Relaxed surfaces of BaTe2 (I4/mcm)

Miller indices refer to the conventional cell with roughly a = 7.3 Å, c = 9.1 Å. A slab's termination, or an adsorbate's site, needn't be the most stable one. Unless it was free, the lattice is the bulk crystal's, which may come from another functional.

A (112) slab (10 Ba and 20 Te atoms), relaxed in r2SCAN+rVV10:
30
Lattice="6.7722 0 0 0 10.1883 0 0 0 31.064" pbc="T T F"
Te 4.608 7.641 7.894
Te 5.78 1.147 8.796
Te 5.78 3.947 8.796
Ba 2.434 5.125 8.911
Ba 2.434 10.157 8.911
Te 6.733 7.641 9.694
Te 1.78 2.547 11.239
Ba 6.18 0.012 12.148
Ba 6.18 5.082 12.148
Te 2.788 6.248 12.193
Te 2.788 9.035 12.193
Te 3.863 2.547 13.1
Te 5.593 7.641 14.611
Ba 3.253 0.003 15.532
Te 6.639 1.151 15.532
Te 6.639 3.943 15.532
Ba 3.253 5.092 15.532
Te 0.913 7.641 16.453
Te 2.644 2.547 17.964
Ba 0.327 0.012 18.916
Ba 0.327 5.082 18.916
Te 3.718 6.248 18.871
Te 3.718 9.035 18.871
Te 4.727 2.547 19.825
Te 6.546 7.641 21.37
Ba 4.073 5.125 22.153
Ba 4.073 10.157 22.153
Te 0.726 1.147 22.268
Te 0.726 3.947 22.268
Te 1.899 7.641 23.17

A (112) slab (10 Ba and 20 Te atoms), relaxed in r2SCAN+rVV10:
30
Lattice="6.7722 0 0 0 10.1883 0 0 0 32.5833" pbc="T T F"
Te 5.909 0.642 7.885
Ba 2.557 9.662 8.217
Te 6.025 8.101 8.39
Te 1.709 2.284 10.16
Ba 6.325 5.072 11.172
Te 2.917 6.171 11.29
Ba 6.113 10.14 11.333
Te 2.682 8.943 11.456
Te 3.784 2.615 12.042
Te 5.63 7.499 13.705
Te 6.552 3.942 14.505
Ba 3.333 0.026 14.627
Te 6.727 1.157 14.638
Ba 3.206 5.061 14.629
Te 0.962 7.71 15.529
Te 2.604 2.478 17.055
Te 3.612 9.032 17.945
Ba 0.36 5.127 17.954
Ba 0.233 10.162 17.956
Te 3.787 6.247 18.079
Te 4.709 2.689 18.879
Te 6.555 7.573 20.542
Te 0.884 1.245 21.127
Ba 4.226 0.048 21.25
Te 0.649 4.018 21.293
Ba 4.013 5.116 21.411
Te 1.857 7.904 22.424
Te 4.314 2.087 24.193
Ba 1.01 0.527 24.366
Te 4.429 9.547 24.699

A (100) slab (8 Ba and 16 Te atoms), relaxed in r2SCAN+rVV10:
24
Lattice="7.2042 0 0 0 8.9247 0 0 0 30.2085" pbc="T T F"
Te 3.902 0.875 8.292
Ba 0 2.231 8.313
Te 3.302 3.587 8.292
Te 6.154 4.501 10.528
Te 1.05 8.886 10.528
Ba 3.602 6.694 11.494
Ba 3.602 2.231 11.577
Te 0.996 4.517 12.452
Te 6.208 8.87 12.452
Te 4.576 4.503 14.109
Te 2.628 8.884 14.109
Ba 0 2.231 15.059
Ba 0 6.694 15.149
Te 4.576 0.041 16.1
Te 2.628 4.422 16.1
Te 0.996 0.055 17.757
Te 6.208 4.408 17.757
Ba 3.602 6.694 18.631
Ba 3.602 2.231 18.714
Te 6.154 0.039 19.681
Te 1.05 4.424 19.681
Te 3.902 5.337 21.916
Ba 0 6.694 21.895
Te 3.302 8.05 21.916

A (101) slab (12 Ba and 24 Te atoms), relaxed in r2SCAN+rVV10:
36
Lattice="6.7722 0 0 0.8915 12.2012 0 0 0 31.083" pbc="T T F"
Te 6.58 9.171 7.828
Te 3.681 3.503 8.207
Ba 2.804 7.232 8.511
Ba 5.351 0.412 8.658
Te 6.2 6.529 8.886
Te 2.88 12.129 9.124
Te 5.606 3.624 10.219
Te 2.926 9.896 10.786
Ba 2.367 2.65 11.289
Ba 6.321 8.881 11.366
Te 1.774 6.186 11.758
Te 4.686 0.062 12.092
Te 3.818 7.212 13.411
Te 6.779 1.219 13.512
Ba 6.157 4.637 14.053
Ba 3.213 10.713 14.196
Te 2.785 3.634 14.717
Te 6.574 9.769 14.777
Te 2.825 1.344 16.324
Te 6.7 7.41 16.264
Ba 3.289 6.466 16.845
Ba 6.226 0.341 16.988
Te 5.604 3.76 17.529
Te 2.684 9.968 17.63
Te 0.924 4.916 18.949
Te 4.727 10.993 19.283
Ba 6.953 8.299 19.674
Ba 3.243 2.328 19.751
Te 3.576 7.283 20.254
Te 6.776 1.354 20.822
Te 3.622 5.051 21.917
Te 7.074 10.65 22.155
Ba 7.032 4.566 22.382
Ba 3.698 9.948 22.53
Te 1.93 1.475 22.834
Te 6.694 8.009 23.213

A (213) slab (10 Ba and 20 Te atoms), relaxed in r2SCAN+rVV10 with the first 12 atoms held:
30
Lattice="6.7722 0 0 -2.9404 15.6468 0 0 0 26.3373" pbc="T T F"
Ba 6.194 1.8 11.529
Te 2.807 0.674 11.777
Te 3.856 4.485 11.88
Te -1.182 9.787 12.271
Te -0.133 13.597 12.375
Ba 3.253 12.471 12.622
Ba 3.253 7.496 13.715
Te -0.133 6.37 13.962
Te 0.916 10.181 14.066
Te 2.65 15.482 14.457
Te -0.133 3.646 14.561
Ba 3.253 2.52 14.808
Te 1.832 13.985 7.93
Te 6.209 2.7 8.211
Ba 2.754 1.225 8.286
Ba -0.432 11.781 9.417
Te 2.901 10.522 9.575
Te 3.957 14.441 9.656
Te 1.673 3.94 9.982
Te 2.856 7.788 10.201
Ba -0.558 6.516 10.397
Ba 0.293 13.452 15.94
Te 3.651 12.179 16.136
Te 1.002 0.38 16.356
Te 2.549 5.527 16.681
Te 3.606 9.446 16.762
Ba 0.166 8.186 16.921
Te 3.238 1.621 18.126
Ba -0.079 3.095 18.052
Te 4.675 5.983 18.407

A (100) slab (8 Ba and 16 Te atoms), relaxed in r2SCAN+rVV10:
24
Lattice="7.2042 0 0 0 8.9247 0 0 0 28.5781" pbc="T T F"
Te 1.124 0 7.879
Te 6.08 4.462 7.879
Ba 3.602 2.231 9.001
Ba 3.602 6.694 9.001
Te 6.28 0 9.763
Te 0.924 4.462 9.763
Te 2.707 0 11.521
Te 4.497 4.462 11.521
Ba 0 2.231 12.435
Ba 0 6.694 12.435
Te 4.637 0 13.539
Te 2.567 4.462 13.539
Te 1.035 0 15.039
Te 6.169 4.462 15.039
Ba 3.602 2.231 16.143
Ba 3.602 6.694 16.143
Te 6.31 0 17.057
Te 0.895 4.462 17.057
Te 2.678 0 18.815
Te 4.527 4.462 18.815
Ba 0 2.231 19.577
Ba 0 6.694 19.577
Te 4.727 0 20.699
Te 2.478 4.462 20.699

A (213) slab (10 Ba and 20 Te atoms), relaxed in r2SCAN+rVV10 with the first 10 atoms held:
30
Lattice="6.7722 0 0 -2.9404 15.6468 0 0 0 25.6355" pbc="T T F"
Te 5.748 2.206 10.931
Ba 2.362 1.08 11.179
Ba -0.579 11.751 12.271
Te 2.807 10.625 12.519
Te 3.856 14.436 12.622
Te 1.759 4.091 13.013
Te 2.807 7.902 13.117
Ba -0.579 6.776 13.364
Ba 6.194 1.8 14.457
Te 2.807 0.674 14.704
Ba 5.585 0.94 7.898
Te 2.425 2.592 8.059
Te -0.791 14.993 8.111
Te 4.753 8.292 8.701
Te -0.877 12.153 8.709
Ba 2.531 11.01 9.058
Ba 2.492 5.729 9.896
Te 5.845 4.911 10.323
Te 0.129 8.618 10.416
Te 1.85 14.122 10.682
Te 3.765 4.405 14.954
Te -1.286 9.909 15.219
Te -0.23 13.616 15.312
Ba 3.123 12.798 15.74
Ba 3.084 7.517 16.577
Te -0.281 6.374 16.927
Te 0.862 10.235 16.935
Te -0.366 3.534 17.524
Te 6.13 0.289 17.576
Ba 2.97 1.941 17.738

A (112) slab (14 Ba and 28 Te atoms), relaxed in r2SCAN+rVV10 with the first 8 atoms held:
42
Lattice="6.7722 0 0 0 10.1883 0 0 0 37.7773" pbc="T T F"
Te 0.916 7.641 16.451
Te 2.65 2.547 17.97
Ba 0.313 0 18.889
Ba 0.313 5.094 18.889
Te 3.699 6.247 18.889
Te 3.699 9.035 18.889
Te 4.748 2.547 19.807
Te 6.482 7.641 21.327
Te 4.613 7.641 7.899
Te 5.787 1.148 8.795
Te 5.787 3.946 8.795
Ba 2.439 5.126 8.912
Ba 2.439 10.157 8.912
Te 6.74 7.641 9.695
Te 1.785 2.547 11.239
Ba 6.182 0.012 12.145
Ba 6.182 5.082 12.145
Te 2.789 6.247 12.195
Te 2.789 9.035 12.195
Te 3.865 2.547 13.104
Te 5.596 7.641 14.607
Ba 3.262 0.001 15.541
Te 6.649 1.152 15.524
Te 6.649 3.943 15.524
Ba 3.262 5.093 15.541
Ba 4.136 0.001 22.237
Ba 4.136 5.093 22.237
Te 0.75 1.152 22.253
Te 0.75 3.943 22.253
Te 1.803 7.641 23.171
Te 3.533 2.547 24.673
Ba 1.216 0.012 25.632
Ba 1.216 5.082 25.632
Te 4.609 6.247 25.583
Te 4.609 9.035 25.583
Te 5.613 2.547 26.538
Te 0.658 7.641 28.082
Ba 4.959 5.126 28.865
Ba 4.959 10.157 28.865
Te 1.611 1.148 28.982
Te 1.611 3.946 28.982
Te 2.785 7.641 29.879
